Relaxed crystal structures

Mn2CrSbO6 (P21), relaxed in r2SCAN+U:
{"group": "P2_1", "cell": {"a": 5.994, "b": 5.269, "c": 7.219, "beta": 92.7}, "sites": [["Cr", "2a", 0.4238, 0, 0.1527], ["Mn", "2a", -0.0244, -0.011, 0.3568], ["Mn", "2a", 1.043, 0.5074, 0.1215], ["Sb", "2a", 0.5761, 0.4852, 0.3357], ["O", "2a", 0.293, 0.3119, 0.2639], ["O", "2a", 0.4291, 0.8192, 0.4085], ["O", "2a", 0.1166, 0.8831, 0.1118], ["O", "2a", 0.7078, 0.1745, 0.2352], ["O", "2a", 0.5716, 0.6692, 0.0934], ["O", "2a", 0.8839, 0.6037, 0.3904]]}

InCrO3 (P21/c), relaxed in r2SCAN+U:
{"group": "P2_1/c", "cell": {"a": 5.604, "b": 5.265, "c": 7.648, "beta": 94.01}, "sites": [["In", "4e", 0.0328, 0.2485, 0.1104], ["Cr", "4e", 0.4521, 0.2495, 0.4049], ["O", "4e", 0.1199, 0.1077, 0.3573], ["O", "4e", 0.2679, 0.5495, 0.5027], ["O", "4e", 0.4128, 0.092, 0.6528]]}

Mn2Cr5SbO12 (P-1), relaxed in r2SCAN+U:
{"group": "P-1", "cell": {"a": 5.487, "b": 5.072, "c": 15.148, "alpha": 90.3, "beta": 95.94, "gamma": 90.02}, "sites": [["Cr", "2i", 0.6809, 0.0108, 0.0778], ["Mn", "2i", 0.276, -0.0012, 0.1811], ["Mn", "2i", 0.2285, 0.4985, 0.0604], ["Sb", "2i", 0.8188, 0.507, 0.1794], ["Cr", "2i", 0.2074, 0.4987, 0.3366], ["Cr", "2i", 0.808, 0.5022, 0.4263], ["Cr", "2i", 0.6942, -0.0016, 0.3326], ["Cr", "2i", 0.3069, 0.0023, 0.4271], ["O", "2i", 0.5212, 0.3176, 0.1335], ["O", "2i", 0.6683, 0.8454, 0.2092], ["O", "2i", 0.3535, 0.8691, 0.0446], ["O", "2i", 0.9802, 0.2065, 0.1245], ["O", "2i", 0.8497, 0.6777, 0.0623], ["O", "2i", 0.1557, 0.6307, 0.2173], ["O", "2i", 0.0022, 0.8034, 0.3802], ["O", "2i", 0.1512, 0.345, 0.4547], ["O", "2i", 0.8546, 0.3437, 0.3039], ["O", "2i", 0.5062, 0.6982, 0.3806], ["O", "2i", 0.3575, 0.1573, 0.3106], ["O", "2i", 0.654, 0.1564, 0.4526]]}

Mn2CrSbO6 (R32), relaxed in r2SCAN+U:
{"group": "R32", "cell": {"a": 5.298, "c": 27.598}, "sites": [["Cr", "6c", 0, 0, 0.0485], ["Sb", "6c", 0, 0, 0.2042], ["Mn", "6c", 0, 0, 0.3126], ["Mn", "6c", 0, 0, 0.4422], ["O", "9d", 0.2733, 0, 0], ["O", "9e", 0.3325, 0, 0.5], ["O", "18f", 0.7117, 0.0184, 0.248]]}

Mn2CrTaO6 (R32), relaxed in r2SCAN+U:
{"group": "R32", "cell": {"a": 5.265, "c": 27.883}, "sites": [["Cr", "6c", 0, 0, 0.048], ["Ta", "6c", 0, 0, 0.2053], ["Mn", "6c", 0, 0, 0.312], ["Mn", "6c", 0, 0, 0.4441], ["O", "9d", 0.2754, 0, 0], ["O", "9e", 0.341, 0, 0.5], ["O", "18f", 0.7142, 0.0258, 0.2477]]}

MnCr3O6 (P21), relaxed in r2SCAN+U:
{"group": "P2_1", "cell": {"a": 5.356, "b": 4.939, "c": 7.476, "beta": 95.37}, "sites": [["Mn", "2a", 0.4566, 0, 0.1529], ["Cr", "2a", 0.0582, -0.008, 0.3482], ["Cr", "2a", 0.9494, 0.4985, 0.1527], ["Cr", "2a", 0.5569, 0.4976, 0.3497], ["O", "2a", 0.2547, 0.2989, 0.2478], ["O", "2a", 0.3956, 0.8354, 0.4143], ["O", "2a", 0.1032, 0.8471, 0.0966], ["O", "2a", 0.7551, 0.1922, 0.2479], ["O", "2a", 0.6066, 0.6605, 0.1081], ["O", "2a", 0.9063, 0.6438, 0.4044]]}

MnCr3O6 (P21), relaxed in r2SCAN:
{"group": "P2_1", "cell": {"a": 5.333, "b": 4.915, "c": 7.467, "beta": 96.23}, "sites": [["Mn", "2a", 0.4536, 0, 0.1507], ["Cr", "2a", 0.0617, -0.0087, 0.3485], ["Cr", "2a", 0.9472, 0.4979, 0.1531], ["Cr", "2a", 0.5596, 0.4968, 0.3497], ["O", "2a", 0.2547, 0.2994, 0.2477], ["O", "2a", 0.3991, 0.8315, 0.4155], ["O", "2a", 0.1029, 0.8449, 0.0969], ["O", "2a", 0.7544, 0.1892, 0.2474], ["O", "2a", 0.6035, 0.6629, 0.1073], ["O", "2a", 0.9086, 0.6448, 0.4049]]}

Mn2CrSbO6 (P-1), relaxed in r2SCAN+U:
{"group": "P-1", "cell": {"a": 5.69, "b": 5.215, "c": 7.715, "alpha": 90.06, "beta": 96.59, "gamma": 89.5}, "sites": [["Cr", "2i", 0.6791, 0.0056, 0.1512], ["Mn", "2i", 0.2769, 0.0062, 0.3476], ["Mn", "2i", 0.2282, 0.5103, 0.1218], ["Sb", "2i", 0.8074, 0.5047, 0.3381], ["O", "2i", 0.5205, 0.3138, 0.2522], ["O", "2i", 0.6626, 0.8345, 0.3936], ["O", "2i", 0.3583, 0.8687, 0.0899], ["O", "2i", 0.9724, 0.2082, 0.2406], ["O", "2i", 0.8485, 0.6786, 0.1137], ["O", "2i", 0.1457, 0.6357, 0.4188]]}

Mn2Cr5SbO12 (P-3m1), relaxed in r2SCAN+U:
{"group": "P-3m1", "cell": {"a": 5.954, "c": 14.256}, "sites": [["Cr", "3e", 0.5, 0, 0], ["Cr", "6i", 0.1658, 0.8342, 0.3287], ["Cr", "1b", 0, 0, 0.5], ["Mn", "2c", 0, 0, 0.1231], ["Mn", "2d", "2/3", "1/3", 0.4569], ["Sb", "2d", "2/3", "1/3", 0.1874], ["O", "2d", "1/3", "2/3", 0.0646], ["O", "6i", 0.8115, 0.1885, 0.0855], ["O", "2c", 0, 0, 0.2614], ["O", "6i", 0.5022, 0.4978, 0.2558], ["O", "2d", "1/3", "2/3", 0.3977], ["O", "6i", 0.8528, 0.1472, 0.4104]]}

Mn2Cr5SbO12 (P-3m1), relaxed in r2SCAN:
{"group": "P-3m1", "cell": {"a": 5.925, "c": 14.252}, "sites": [["Cr", "3e", 0.5, 0, 0], ["Cr", "6i", 0.1666, 0.8334, 0.3294], ["Cr", "1b", 0, 0, 0.5], ["Mn", "2c", 0, 0, 0.1245], ["Mn", "2d", "2/3", "1/3", 0.457], ["Sb", "2d", "2/3", "1/3", 0.1878], ["O", "2d", "1/3", "2/3", 0.065], ["O", "6i", 0.8123, 0.1877, 0.0858], ["O", "2c", 0, 0, 0.2622], ["O", "6i", 0.5012, 0.4988, 0.256], ["O", "2d", "1/3", "2/3", 0.4001], ["O", "6i", 0.8516, 0.1484, 0.4106]]}
